Relaxed surfaces of CsGe2AgCl6 (Pa-3)

Miller indices refer to the conventional cell with roughly a = 10.7 Å. A slab's termination, or an adsorbate's site, needn't be the most stable one. Unless it was free, the lattice is the bulk crystal's, which may come from another functional.

A (100) slab (4 Ag, 24 Cl, 4 Cs and 8 Ge atoms), relaxed in r2SCAN with the first 12 atoms held:
40
Lattice="10.6915 0 0 0 10.6915 0 0 0 27.4621" pbc="T T F"
Ge 9.265 3.919 12.485
Ge 6.773 9.265 12.485
Cl 2.577 4.952 13.536
Cl 2.769 10.298 13.536
Cl 4.952 2.478 13.635
Cl 0.394 7.823 13.635
Cl 10.298 2.478 13.827
Cl 5.74 7.823 13.827
Cl 7.923 4.952 13.926
Cl 8.114 10.298 13.926
Ge 3.919 3.919 14.977
Ge 1.427 9.265 14.977
Cl 2.436 0.519 8.237
Cl 2.91 5.865 8.237
Cl 5.002 2.771 8.543
Cl 0.343 8.117 8.543
Ge 3.78 1.377 9.737
Ge 1.566 6.722 9.737
Cl 2.316 2.817 10.708
Cl 3.029 8.163 10.708
Cs 5.238 5.26 11.057
Cs 0.107 10.606 11.057
Ag 0.322 5.265 11.318
Ag 5.024 10.611 11.318
Cl 7.866 2.59 11.38
Cl 8.172 7.935 11.38
Cl 2.52 2.59 16.082
Ag 5.667 5.265 16.144
Cl 2.826 7.935 16.082
Ag 10.37 10.611 16.144
Cs 10.584 5.26 16.405
Cs 5.453 10.606 16.405
Cl 7.662 2.817 16.754
Cl 8.375 8.163 16.754
Ge 9.125 1.377 17.725
Ge 6.912 6.722 17.725
Cl 10.348 2.771 18.919
Cl 5.689 8.117 18.919
Cl 7.782 0.519 19.225
Cl 8.255 5.865 19.225

A (210) slab (12 Ag, 72 Cl, 12 Cs and 24 Ge atoms), relaxed in r2SCAN with the first 86 atoms held:
120
Lattice="10.6915 0 0 0 23.9068 0 0 0 35.3245" pbc="T T F"
Cl 2.478 6.372 12.79
Ag 0 0 12.881
Cs 5.346 0 12.881
Cs 0 11.953 12.881
Ag 5.346 11.953 12.881
Cl 7.823 5.582 12.971
Cl 8.214 17.535 12.971
Cl 10.298 3.413 13.944
Cl 4.952 3.584 13.859
Cl 5.74 15.366 13.944
Cl 0.394 15.538 13.859
Cl 2.769 9.914 14.341
Cl 2.577 21.867 14.341
Cl 8.114 9.564 14.516
Cl 7.923 21.518 14.516
Ge 9.265 5.258 14.633
Ge 6.773 17.211 14.633
Ge 6.773 11.315 14.795
Ge 9.265 23.269 14.795
Cl 2.478 1.505 15.01
Cl 2.868 13.458 15.01
Ag 0 7.172 15.272
Cs 5.346 7.172 15.272
Cs 0 19.125 15.272
Ag 5.346 19.125 15.272
Cl 7.823 0.886 15.533
Cl 8.214 12.839 15.533
Ge 3.919 3.029 15.748
Ge 1.427 14.982 15.748
Ge 1.427 9.086 15.91
Ge 3.919 21.04 15.91
Cl 2.577 4.78 16.027
Cl 2.769 16.733 16.027
Cl 7.923 4.431 16.202
Cl 8.114 16.384 16.202
Cl 0.394 10.931 16.599
Cl 4.952 22.884 16.599
Cl 5.74 10.76 16.684
Cl 10.298 22.713 16.684
Cl 2.868 8.762 17.572
Cl 2.478 20.716 17.572
Cs 0 2.391 17.662
Ag 5.346 2.391 17.662
Ag 0 14.344 17.662
Cs 5.346 14.344 17.662
Cl 8.214 7.972 17.753
Cl 7.823 19.926 17.753
Cl 0.394 5.975 18.64
Cl 4.952 17.928 18.64
Cl 5.74 5.804 18.726
Cl 10.298 17.757 18.726
Cl 2.769 0.351 19.122
Cl 2.577 12.304 19.122
Cl 8.114 0.001 19.297
Cl 7.923 11.955 19.297
Ge 6.773 7.648 19.415
Ge 9.265 19.602 19.415
Ge 6.773 1.753 19.577
Ge 9.265 13.706 19.577
Cl 2.868 3.895 19.791
Cl 2.478 15.849 19.791
Cs 0 9.563 20.053
Ag 5.346 9.563 20.053
Ag 0 21.516 20.053
Cs 5.346 21.516 20.053
Cl 8.214 3.277 20.315
Cl 7.823 15.23 20.315
Ge 1.427 5.419 20.529
Ge 3.919 17.373 20.529
Ge 3.919 11.477 20.691
Ge 1.427 23.43 20.691
Cl 2.769 7.171 20.809
Cl 2.577 19.124 20.809
Cl 8.114 6.821 20.983
Cl 7.923 18.775 20.983
Cl 0.394 1.368 21.38
Cl 4.952 13.322 21.38
Cl 5.74 1.197 21.466
Cl 10.298 13.15 21.466
Ag 0 4.781 22.444
Cs 5.346 4.781 22.444
Cl 2.478 11.153 22.353
Cs 0 16.735 22.444
Ag 5.346 16.735 22.444
Cl 2.868 23.107 22.353
Cl 7.823 10.363 22.534
Cl 8.259 3.196 8.509
Cl 0.7 0.98 9.02
Cl 4.619 12.553 8.961
Cl 6.122 0.61 9.274
Cl 2.744 6.903 9.464
Ge 6.871 2.504 10.083
Cl 2.974 22.739 10.446
Cs 0.224 4.39 10.499
Cl 2.325 10.641 10.634
Ge 1.521 0.401 10.959
Ag 5.29 4.182 11.007
Ge 3.807 12.275 10.957
Cl 2.386 13.968 11.144
Ge 4.031 6.322 11.161
Cl 2.928 2.17 11.258
Cl 8.357 1.648 11.584
Cl 5.135 8.173 11.674
Cl 10.48 8.561 23.65
Cl 3.011 15.087 23.741
Cl 8.273 14.564 24.066
Cl 7.731 2.767 24.18
Ge 9.377 10.412 24.163
Ag 10.635 12.553 24.318
Ge 9.153 4.46 24.368
Ge 6.867 16.334 24.365
Cl 7.671 6.094 24.691
Cs 5.57 12.344 24.825
Cl 8.32 17.903 24.878
Ge 1.526 14.231 25.241
Cl 8.09 9.832 25.861
Cl 0.777 16.125 26.051
Cl 6.045 15.755 26.304
Cl 9.965 4.182 26.364
Cl 2.913 13.539 26.816

A (110) slab (8 Ag, 48 Cl, 8 Cs and 16 Ge atoms), relaxed in r2SCAN with the first 50 atoms held:
80
Lattice="10.6915 0 0 0 15.12 0 0 0 35.6916" pbc="T T F"
Cl 2.769 5.53 13.649
Cl 2.868 2.101 13.72
Ge 1.427 3.78 13.938
Cl 8.114 5.253 13.925
Cl 2.478 9.796 13.855
Ge 6.773 0 14.194
Cl 2.769 13.647 14.206
Cl 7.823 9.104 14.277
Cl 8.214 1.679 14.412
Cl 8.114 13.37 14.482
Cl 4.952 7.49 15.75
Cl 10.298 7.354 15.885
Cl 0.394 0.206 16.026
Ag 0 3.78 15.956
Cs 5.346 3.78 15.956
Ge 9.265 9.322 15.956
Ag 0 11.34 15.956
Cs 5.346 11.34 15.956
Ge 1.427 13.358 15.956
Cl 5.74 0.07 16.162
Cl 2.577 9.31 17.429
Cl 2.478 5.881 17.5
Cl 2.868 13.576 17.635
Ge 3.919 7.56 17.718
Cl 7.923 9.033 17.705
Cl 2.577 2.307 17.986
Ge 9.265 3.78 17.974
Cl 8.214 12.884 18.057
Cl 7.823 5.459 18.192
Cl 7.923 2.03 18.262
Cl 0.394 11.27 19.53
Cs 0 0 19.736
Ag 5.346 0 19.736
Ge 3.919 2.018 19.736
Cs 0 7.56 19.736
Ag 5.346 7.56 19.736
Cl 5.74 11.134 19.665
Ge 6.773 13.102 19.736
Cl 4.952 3.986 19.806
Cl 10.298 3.85 19.942
Cl 2.769 13.09 21.209
Cl 2.868 9.661 21.28
Cl 2.478 2.236 21.415
Ge 1.427 11.34 21.498
Cl 8.114 12.813 21.485
Cl 7.823 1.544 21.837
Cl 2.769 6.087 21.766
Ge 6.773 7.56 21.754
Cl 8.114 5.81 22.042
Cl 8.214 9.239 21.972
Cl 4.678 14.411 8.364
Cl 2.419 1.426 9.817
Ge 3.74 14.822 10.278
Cl 2.181 13.23 10.383
Cl 8.149 5.549 10.52
Cl 2.504 9.49 10.488
Cl 6.023 3.285 12.01
Cl 0.434 3.766 11.964
Cs 0.108 0.184 12.198
Ge 6.697 5.379 12.179
Cs 10.657 7.44 12.243
Ge 3.905 9.359 12.186
Cl 5.029 11.262 12.151
Ag 5.155 15.09 12.296
Ag 5.094 7.223 12.505
Ag 10.44 4.117 23.187
Cs 5.311 3.9 23.449
Ag 10.501 11.37 23.396
Cl 10.375 0.078 23.541
Ge 9.251 1.981 23.505
Ge 1.352 5.961 23.513
Cs 5.454 11.156 23.494
Cl 5.78 7.574 23.727
Cl 0.677 8.055 23.682
Cl 7.85 1.85 25.204
Cl 2.803 5.791 25.172
Cl 7.527 13.23 25.309
Ge 9.086 11.638 25.414
Cl 7.765 9.914 25.875
Cl 10.024 12.049 27.328

A (111) slab (8 Ag, 48 Cl, 8 Cs and 16 Ge atoms), relaxed in r2SCAN with the first 24 atoms held:
80
Lattice="15.12 0 0 7.56 13.0943 0 0 0 29.3405" pbc="T T F"
Ge 7.56 4.365 13.748
Cl 15.19 1.98 13.967
Cl 9.239 12.043 13.967
Cl 20.93 12.165 13.967
Cl 17.427 5.615 14.303
Cl 11.27 8.289 14.303
Cl 16.664 12.284 14.303
Cs 3.78 2.182 14.363
Cs 11.34 2.182 14.363
Cl 13.576 5.175 14.422
Cs 7.56 8.73 14.363
Cs 15.12 8.73 14.363
Cl 18.97 9.17 14.422
Cl 12.813 11.844 14.422
Cl 7.49 2.385 14.758
Cl 9.31 5.294 14.758
Cl 5.881 5.416 14.758
Ge 0 0 14.978
Ge 13.358 5.382 16.625
Ge 18.9 8.877 16.625
Ge 13.102 11.929 16.625
Cl 15.326 6.266 17.164
Cl 12.884 9.783 17.164
Cl 17.15 10.139 17.164
Cl 3.939 0.427 8.34
Cl 12.781 3.198 8.34
Cl 5.961 9.469 8.34
Cs 0 0 8.899
Ge 4.258 0.322 10.521
Ge 12.712 3.526 10.521
Ge 5.71 9.246 10.521
Cl 5.718 2.022 10.91
Cl 10.51 3.941 10.91
Cl 6.452 7.131 10.91
Cl 2.342 1.317 11.157
Cl 12.809 1.369 11.157
Cl 7.53 10.408 11.157
Cl 9.274 0.694 11.296
Ag 7.56 4.365 11.259
Cl 3.525 4.716 11.296
Cl 9.882 7.684 11.296
Cl 13.293 7.496 11.571
Cl 17.102 7.764 11.571
Cl 14.966 10.929 11.571
Ag 14.421 4.969 11.663
Ag 18.726 10.004 11.663
Ag 12.213 11.215 11.663
Ge 16.82 5.569 12.138
Ge 11.533 8.837 12.138
Ge 17.007 11.782 12.138
Ag 7.442 0.328 17.255
Cl 13.72 3.279 17.271
Ag 11.116 6.281 17.255
Ag 4.123 6.486 17.255
Cl 20.54 10.243 17.271
Cl 11.1 12.667 17.271
Ag 0 0 17.455
Cl 11.412 0.438 17.606
Cl 2.233 2.992 17.606
Cl 9.035 9.664 17.606
Cl 5.632 2.725 17.833
Cl 9.944 3.515 17.833
Cl 7.104 6.854 17.833
Ge 9.472 1.38 18.24
Ge 4.019 4.201 18.24
Ge 9.189 7.513 18.24
Ge 0 0 19.93
Cs 15.426 4.506 20.273
Cs 11.309 10.576 20.273
Cs 18.625 11.107 20.273
Cl 9.707 1.29 20.436
Cl 3.823 4.043 20.436
Cl 9.149 7.762 20.436
Cl 13.466 7.59 20.583
Cl 16.934 7.867 20.583
Cl 14.96 10.732 20.583
Cl 1.884 0.564 20.966
Cl 13.689 1.35 20.966
Cl 7.107 11.18 20.966
Ge 15.12 8.73 21.75
